Relaxed structures: amorphous W56N39Mo5

A learned potential made each cell by melting and quenching, and DFT then relaxed it at 0 K.

A cell of the glass, with its volume free (Mo5N38W55), relaxed in r2SCAN:
98
Lattice="10.775 0 0 0 10.775 0 0 0 10.775" pbc="T T T"
W 0.093 2.92 0.252
W 8.351 6.38 0.257
W 4.858 9.017 0.447
N 7.006 9.686 0.449
W 3.305 0.944 0.499
W 1.882 8.536 0.762
N 1.637 10.666 0.856
N 1.248 4.261 1.074
N 7.32 4.815 1.308
W 6.261 0.483 1.36
N 3.641 2.769 1.404
W 5.224 4.21 1.388
N 9.806 5.769 1.37
W 3.534 6.504 1.377
N 6.402 2.469 1.502
W 8.442 2.835 1.909
W 10.669 10.368 1.86
W 8.109 8.861 1.98
N 4.406 10.522 1.96
N 10.018 1.467 2.121
W 6.322 6.676 2.091
W 10.394 7.496 2.17
W 2.727 4.114 2.742
W 10.733 4.607 2.653
W 3.903 8.568 2.945
N 6.172 8.624 2.87
Mo 8.387 0.654 3.278
W 5.863 2.586 3.545
W 1.934 6.641 3.545
N 1.166 3.092 3.599
W 1.261 9.443 3.812
W 5.88 10.519 3.782
W 4.563 5.606 3.94
N 6.787 6.061 3.936
W 0.13 1.493 4.049
N 4.106 3.579 4.186
N 0.061 7.794 4.16
W 8.695 6.84 4.255
N 9.831 4.984 4.45
W 8.62 3.35 4.582
N 4.802 1.147 4.657
W 9.342 9.344 4.735
N 1.67 0.469 4.783
W 6.055 7.866 4.813
N 4.463 9.15 4.863
N 7.57 10.716 5.029
N 6.752 3.423 5.107
W 1.002 4.514 5.151
Mo 3.416 10.718 5.613
W 3.438 7.521 5.728
N 1.781 6.226 5.816
W 3.852 2.59 5.858
W 6.615 5.37 5.86
W 8.976 1.05 6.092
W 0.152 7.602 6.241
N 1.851 9.001 6.205
N 4.532 5.65 6.278
N 2.079 3.079 6.354
W 9.36 5.249 6.46
W 0.716 10.658 6.565
W 8.014 7.692 6.697
W 6.887 10.028 6.744
W 0.118 2.826 6.895
N 5.408 2.55 7.071
W 7.318 3.074 7.178
N 4.81 10.462 7.349
Mo 5.353 7.212 7.576
N 9.161 2.287 7.838
N 3.34 7.859 7.827
W 4.79 4.399 7.942
W 0.972 5.512 7.931
N 0.973 1.287 7.967
Mo 9.384 9.674 7.955
Mo 2.502 2.656 8.445
W 7.427 5.617 8.447
W 1.383 8.563 8.354
W 4.762 1.307 8.521
N 2.865 4.793 8.576
W 9.741 6.971 8.711
N 7.452 10.257 8.656
W 9.752 4.055 8.995
W 3.768 9.606 8.982
W 8.406 1.162 9.181
N 6.631 2.076 9.18
N 5.386 8.244 9.353
W 2.942 6.704 9.478
W 1.083 0.159 9.585
W 7.353 8.465 9.632
N 9.791 10.67 9.888
N 5.032 4.197 10.069
W 7.039 3.772 10.211
W 5.489 6.244 10.215
N 4.895 0.305 10.315
N 1.807 2.122 10.4
W 10.142 8.768 10.517
N 8.868 2.731 10.589
W 2.927 4.103 10.628
W 0.631 5.96 10.749

A cell of the glass, with its volume free (Mo5N40W57), relaxed in r2SCAN:
102
Lattice="10.9382 0 0 0 10.9382 0 0 0 10.9382" pbc="T T T"
N 8.703 7.423 0.026
N 5.052 0.847 0.081
N 3.392 5.982 0.132
W 7.835 3.817 0.184
Mo 2.771 8.006 0.168
W 8.521 9.302 0.198
N 10.457 9.685 0.357
W 3.172 10.846 0.429
N 0.765 4.166 0.795
W 5.583 9.482 0.778
N 8.438 2.005 1.071
N 6.133 7.499 1.057
W 10.377 2.596 1.291
W 6.701 1.149 1.395
N 1.073 7.698 1.374
W 4.175 2.205 1.533
W 7.756 6.303 1.473
N 7.392 10.092 1.637
N 3.742 9.245 1.685
N 4.37 4.216 1.76
W 4.554 6.229 1.804
N 7.991 4.33 2.145
W 2.207 4.128 2.216
N 9.696 6.284 2.25
W 1.614 0.932 2.422
W 10.289 9.9 2.353
N 10.417 0.972 2.573
N 2.666 5.979 2.729
W 1.876 9.143 2.68
W 6.139 4.008 2.774
W 0.708 6.595 3.068
W 4.188 10.783 3.115
W 8.869 7.753 3.523
N 0.457 4.668 3.583
N 4.678 7.125 3.64
W 6.956 10.335 3.559
W 9.305 4.906 3.658
N 10.869 8.486 3.686
W 0.365 2.761 3.754
N 6.964 8.34 4.006
W 5.646 1.827 4.136
W 9.231 0.744 4.242
Mo 3.171 2.76 4.172
W 6.451 6.327 4.274
N 3.21 9.607 4.442
W 3.356 5.804 4.607
N 9.571 2.782 4.769
N 7.492 4.579 4.8
Mo 1.945 0.451 4.939
N 7.267 0.924 4.892
W 5.127 8.668 4.873
N 1.567 6.53 5.091
W 10.442 9.708 5.332
Mo 10.571 6.939 5.619
W 5.53 4.162 5.689
W 2.277 8.416 5.671
W 7.801 2.728 5.769
N 3.424 4.078 5.782
W 7.902 8.683 5.923
N 3.882 7.304 6.094
W 10.7 1.756 6.237
W 8.404 5.742 6.336
W 3.875 1.787 6.546
W 6.302 0.103 6.578
N 5.887 9.038 6.779
W 5.659 6.937 6.917
N 1.753 1.212 6.954
N 0.025 3.549 7.126
N 2.557 9.253 7.41
W 8.864 0.201 7.494
W 0.888 10.389 7.547
N 4.38 0.272 7.661
W 9.836 8.177 7.703
W 3.656 4.204 7.776
W 0.013 5.415 7.859
W 6.598 2.347 8.139
W 9.016 3.505 8.11
N 2.112 5.567 8.061
W 6.363 4.988 8.436
W 1.801 7.552 8.518
W 7.294 8.924 8.486
Mo 0.567 2.152 8.639
N 6.639 7 8.844
W 3.742 9.772 8.902
N 5.143 3.465 9.046
N 0.263 8.993 8.951
N 2.41 3.2 9.126
N 3.712 7.723 9.136
W 8.662 6.322 9.269
W 4.005 1.783 9.377
N 8.514 10.462 9.437
W 6.56 0.271 9.641
N 5.572 9.381 9.68
W 8.909 1.665 9.965
W 1.964 5.037 10.072
W 0.944 10.569 10.215
W 10.303 4.589 10.285
W 5.128 6.872 10.261
N 10.92 1.341 10.543
W 0.034 7.687 10.5
W 1.79 2.381 10.925
W 5.356 4.147 10.909

A cell of the glass, with its volume free (Mo5N38W55), relaxed in r2SCAN:
98
Lattice="10.8277 0 0 0 10.8277 0 0 0 10.8277" pbc="T T T"
N 8.545 1.38 0.009
W 5.295 3.168 0.193
Mo 4.186 10.776 0.169
W 10.475 1.964 0.275
W 2.35 8.355 0.404
W 9.09 5.975 0.5
W 5.972 5.808 0.558
Mo 9.233 10.185 0.743
W 6.81 0.667 1.002
Mo 8.096 3.236 1.043
N 7.507 7.141 0.963
W 1.511 0.043 1.092
W 1.077 6.058 1.408
W 6.3 8.855 1.5
W 3.301 4.33 1.701
N 6.172 2.482 1.854
W 3.97 6.884 1.98
N 5.225 10.75 2.07
W 3.803 1.595 2.358
W 1.283 2.426 2.359
W 10.173 4.096 2.446
N 9.949 6.19 2.446
W 8.843 7.985 2.407
N 1.946 7.414 2.549
W 0.595 9.003 2.47
W 3.72 9.541 2.543
N 9.568 9.865 2.739
N 1.542 4.426 2.774
W 9.501 1.119 2.86
W 5.98 4.546 2.983
N 7.143 8.537 3.375
N 4.302 3.478 3.457
N 7.81 1.412 3.686
N 4.891 6.19 3.805
W 1.748 0.073 3.938
Mo 5.936 1.89 3.855
N 7.55 5.374 3.947
N 2.486 1.947 4.014
W 8.235 3.38 4.211
W 5.397 8.03 4.165
N 10.669 0.736 4.429
N 10.186 4.216 4.501
N 9.431 7.938 4.467
W 2.374 8.035 4.483
W 2.674 4.172 4.601
W 9.339 5.981 4.565
N 2.282 6.061 4.879
W 10.195 9.688 5.071
N 4.687 1.232 5.349
W 10.815 2.495 5.345
W 7.688 8.623 5.442
W 3.924 10.014 5.488
N 0.816 8.377 5.578
N 5.797 9.397 5.713
W 5.112 3.419 5.803
W 6.789 5.75 5.787
W 4.049 6.159 5.976
N 9.001 2.51 6.068
N 1.553 3.454 6.097
W 2.751 1.733 6.163
N 7.898 10.482 6.249
N 10.297 6.044 6.411
W 1.296 6.726 6.625
W 6.131 0.559 6.654
W 1.537 9.977 6.745
N 0.794 1.145 6.98
N 10.116 9.793 7.036
W 7.439 3.34 7.108
N 7.575 7.437 7.128
W 9.072 0.826 7.166
W 5.644 8.087 7.326
W 8.752 5.802 7.444
W 2.804 4.333 7.551
N 1.075 8.185 8.118
W 3.891 10.511 8.249
N 8.969 4.063 8.35
W 3.123 7.646 8.28
W 4.799 2.644 8.442
W 5.227 5.41 8.421
N 5.734 0.695 8.573
N 1.419 5.285 8.639
W 1.278 0.848 8.868
W 10.518 9.449 8.936
W 7.42 1.63 9.224
N 3.303 1.195 9.416
W 7.541 7.279 9.411
N 9.546 6.543 9.451
N 0.802 2.738 9.63
Mo 10.467 4.344 9.592
W 7.341 4.387 9.621
N 8.587 9.174 9.577
W 6.705 9.936 9.589
W 0.669 6.835 9.737
N 3.247 9.241 9.701
W 4.91 8.044 10.141
W 3.185 5.568 10.172
N 0.085 0.031 10.39
W 2.64 2.494 10.711

A cell of the glass, with its volume free (Mo5N40W57), relaxed in r2SCAN:
102
Lattice="10.9125 0 0 0 10.9125 0 0 0 10.9125" pbc="T T T"
W 1.431 10.907 0.341
W 8.545 3.177 0.364
W 4.352 0.45 0.494
N 8.984 5.045 0.462
N 4.875 4.308 0.631
W 9.547 0.808 0.667
N 6.372 6.468 0.698
W 2.968 3.564 1.034
W 2.336 8.416 1.14
N 7.843 10.596 1.135
N 4.326 8.067 1.322
N 9.963 8.254 1.251
N 0.425 1.286 1.537
W 4.329 6.012 1.574
N 2.923 10.402 1.58
W 1.441 5.782 1.669
N 5.506 1.268 1.966
W 9.709 6.204 1.997
N 7.472 3.313 2.149
W 0.159 3.169 2.371
W 7.439 1.253 2.468
W 7.025 6.955 2.516
W 8.516 9.179 2.452
Mo 5.453 3.43 2.596
N 3.372 2.706 2.66
W 0.22 8.565 2.877
N 9.632 4.309 3.107
W 4.656 8.396 3.262
W 10.352 0.66 3.431
W 2.38 10.075 3.624
W 2.742 4.354 3.711
W 7.735 4.587 3.674
N 4.595 10.273 3.732
W 4.342 1.327 3.762
W 2.347 7.096 3.874
N 7.692 8.346 4.08
N 8.494 1.215 4.216
W 4.989 5.779 4.185
N 0.437 9.956 4.332
N 2.471 1.071 4.439
W 0.07 5.251 4.353
N 0.334 7.339 4.615
W 9.177 7.154 4.736
W 0.95 2.404 4.785
W 8.098 10.246 4.988
W 6.264 7.713 5.349
W 6.74 2.081 5.453
N 7.865 3.788 5.456
W 5.615 10.406 5.532
W 4.341 3.217 5.712
N 2.343 4.006 5.657
N 10.588 3.742 5.832
W 9.53 1.868 5.904
W 3.528 8.662 5.873
W 0.475 10.599 6.141
N 7.654 6.478 6.207
W 3.333 5.808 6.322
W 2.973 0.399 6.367
W 0.912 7.159 6.513
W 6.269 4.794 6.683
Mo 9.024 4.978 6.691
N 5.415 8.714 6.926
W 1.02 4.623 7.126
N 8.325 9.145 7.193
N 3.372 2.165 7.306
N 10.01 0.621 7.42
N 2.741 7.623 7.351
W 7.89 0.232 7.546
N 0.433 9.091 7.527
Mo 5.369 1.598 7.682
N 4.848 5.775 7.832
W 7.042 7.532 7.921
W 9.659 7.867 8.091
W 3.705 3.996 8.25
W 4.987 10.015 8.389
W 7.482 3.13 8.542
N 8.633 6.188 8.463
W 2.307 9.511 8.51
N 0.377 6.341 8.644
N 0.333 3.364 8.718
W 9.726 1.97 8.967
Mo 3.348 6.68 9.066
W 2.924 1.202 9.193
W 10.651 10.182 9.195
W 9.795 4.758 9.344
N 8.75 10.876 9.526
N 3.778 8.707 9.562
W 1.474 4.94 9.836
W 5.512 5.494 9.815
N 7.197 8.429 9.769
N 2.711 3.193 9.927
W 6.939 0.735 10.033
W 4.949 2.741 10.246
Mo 8.059 6.559 10.404
N 1.183 9.085 10.35
N 5.539 10.247 10.43
N 6.869 2.699 10.464
W 5.358 8.06 10.506
W 0.791 2.516 10.635
W 0.081 7.313 10.615
W 8.757 9.141 10.705
N 2.107 6.726 10.755

A cell of the glass, with its volume free (Mo5N38W55), relaxed in r2SCAN:
98
Lattice="10.7992 0 0 0 10.7992 0 0 0 10.7992" pbc="T T T"
W 7.725 2.953 0.028
W 7.352 5.615 0.086
W 7.503 10.727 0.111
N 4.386 3.537 0.157
N 0.581 2.48 0.275
W 0.023 9.626 0.362
W 2.344 7.872 0.473
W 5.095 8.127 0.769
N 9.471 0.352 0.88
W 10.3 4.198 1.002
N 6.604 1.586 1.08
W 4.38 5.333 1.109
W 3.017 10.721 1.095
W 2.457 3.146 1.196
W 9.933 7.052 1.257
N 0.767 8.149 1.649
N 8.923 2.873 1.738
N 6.23 4.869 1.929
W 1.597 5.448 1.921
W 0.083 1.506 2.022
N 7.199 9.99 2.174
W 5.127 1.268 2.461
W 9.204 10.126 2.599
N 3.845 2.853 2.726
W 8.191 4.837 2.651
N 10.313 5.482 2.726
W 7.476 8.011 2.671
N 5.269 8.253 2.751
W 1.404 9.593 2.841
W 3.395 7.31 2.874
N 9.526 8.206 3.01
W 7.946 2.048 3.307
W 2.284 1.576 3.519
W 5.743 6.284 3.484
Mo 4.027 9.828 3.544
Mo 5.78 3.566 3.577
N 2.171 6.097 3.861
W 3.324 4.476 3.985
W 6.624 10.457 4.096
N 8.854 3.634 4.167
W 9.738 6.68 4.269
N 1.767 3.309 4.424
W 10.602 2.9 4.559
W 10.723 0.274 4.67
N 0.919 9.319 4.824
N 7.592 1.213 5.106
W 2.003 7.713 5.133
W 4.418 1.282 5.241
W 7.221 7.862 5.3
N 4.664 3.424 5.362
W 7.95 5.12 5.385
N 5.32 7.229 5.384
N 9.062 8.324 5.864
W 2.392 10.46 5.878
N 9.93 1.516 6.094
W 6.55 2.681 6.101
W 5.281 5.289 6.088
W 4.79 9.134 6.053
N 6.699 9.698 6.16
W 8.538 10.614 6.189
W 2.009 2.473 6.325
N 0.456 3.872 6.306
N 8.293 3.634 6.641
W -0.001 5.736 6.576
W 10.747 8.731 6.613
N 5.415 1.327 7.02
N 1.262 7.108 7.073
W 0.375 0.726 7.517
N 3.499 9.914 7.527
N 4.133 5.841 7.669
W 8.535 7.006 7.664
Mo 3.039 7.886 7.727
N 3.097 3.184 7.773
W 9.953 3.259 7.776
N 5.14 8.231 7.947
W 3.673 1.113 8.064
W 7.313 4.45 8.215
Mo 6.752 9.477 8.35
Mo 6.718 1.324 8.58
W 5.862 6.581 8.629
W 9.386 9.882 8.714
N 0.554 4.225 8.863
W 4.149 4.252 8.949
N 8.271 2.587 8.952
W 0.358 7.62 9.043
W 1.761 2.599 9.3
W 2.226 9.908 9.265
W 9.739 5.377 9.495
N 2.401 6.995 9.461
N 0.356 10.786 9.477
W 9.873 1.608 9.935
N 2.941 1.023 10.056
W 1.737 5.294 10.053
W 8.33 7.968 10.182
N 6.584 9.026 10.377
N 5.421 6.43 10.547
W 4.938 1.741 10.566
N 3.734 9.277 10.598

A cell of the glass, with its volume free (Mo5N40W57), relaxed in r2SCAN:
102
Lattice="10.8901 0 0 0 10.8901 0 0 0 10.8901" pbc="T T T"
W 6.294 3.782 0.419
W 10.132 3.84 0.414
W 1.16 1.403 0.489
W 3.581 0 0.56
W 1.987 4.23 0.75
W 8.282 5.67 0.722
N 0.968 8.151 0.745
W 7.477 10.328 0.869
N 5.555 10.723 0.925
N 9.504 7.22 1.03
W 5.199 8.592 1.224
W 10.194 9.176 1.346
W 9.66 1.22 1.431
N 3.159 9 1.392
N 6.38 2.292 1.726
N 0.367 10.874 1.77
W 2.248 7.087 1.985
N 7.068 4.709 2.099
N 4.281 6.9 2.129
W 7.866 8.05 2.107
N 9.285 3.084 2.153
N 3.43 4.1 2.213
W 2.896 2.121 2.338
W 5.231 0.943 2.631
W 5.992 6.334 2.678
W 10.237 6.29 2.733
W 5.344 3.635 2.893
W 7.716 1.743 3.113
W 2.986 9.941 3.123
W 0.175 3.493 3.231
N 1.081 5.328 3.305
N 9.7 8.266 3.268
N 9.612 0.94 3.494
N 1.628 8.368 3.493
W 8.449 4.426 3.626
W 0.786 0.655 3.686
N 5.064 9.943 3.69
W 8.755 10.067 3.813
W 2.866 4.605 4.078
W 6.357 8.434 4.457
W 3.386 1.562 4.846
W 2.876 7.295 4.789
W 0.117 8.254 4.906
N 2.361 10.669 4.878
W 6.378 0.155 4.973
Mo 6.113 2.78 5.235
W 5.869 5.449 5.235
W 9.109 1.996 5.271
W 0.456 5.262 5.431
N 7.746 9.54 5.521
W 8.797 6.466 5.554
W 4.051 9.573 5.562
W 1.144 2.652 5.72
N 3.804 5.593 5.662
N 10.828 0.935 5.905
N 6.898 7.116 5.864
N 1.371 7.018 6.008
Mo 8.382 4.157 6.538
W 9.513 10.24 6.491
W 3.685 3.673 6.631
N 9.829 8.159 6.631
W 1.487 10.585 6.656
N 1.574 4.227 6.941
N 9.99 5.393 6.871
W 4.557 1.001 7.17
W 7.34 1.41 7.32
N 5.636 2.725 7.274
W 6.646 9.506 7.323
W 4.192 6.388 7.466
W 0.935 8.256 7.672
Mo 10.232 1.71 7.837
W 7.033 6.487 7.78
N 5.547 7.906 8.046
W 3.945 9.224 8.028
N 3.243 2.41 8.265
N 7.571 4.486 8.376
N 2.712 7.578 8.481
W 5.577 4.289 8.582
W 9.165 8.276 8.559
W 1.466 3.372 8.787
W 9.385 5.449 8.847
Mo 2.704 0.525 9.001
N 10.714 7.013 9.042
N 10.067 3.472 9.188
W 0.163 10.417 9.199
W 8.282 10.698 9.215
N 0.816 1.52 9.327
W 8.107 2.699 9.52
Mo 5.568 0.235 9.621
N 8.001 6.824 9.723
N 1.565 5.128 9.78
N 5.917 2.395 9.863
W 3.433 5.905 9.887
W 6.469 8.186 9.906
W 3.866 2.682 10.235
N 9.693 9.374 10.278
W 2.512 8.557 10.367
N 4.809 4.678 10.511
N 4.52 7.621 10.482
N 1.717 10.449 10.546
N 8.443 1.095 10.786
W 0.396 6.377 10.883
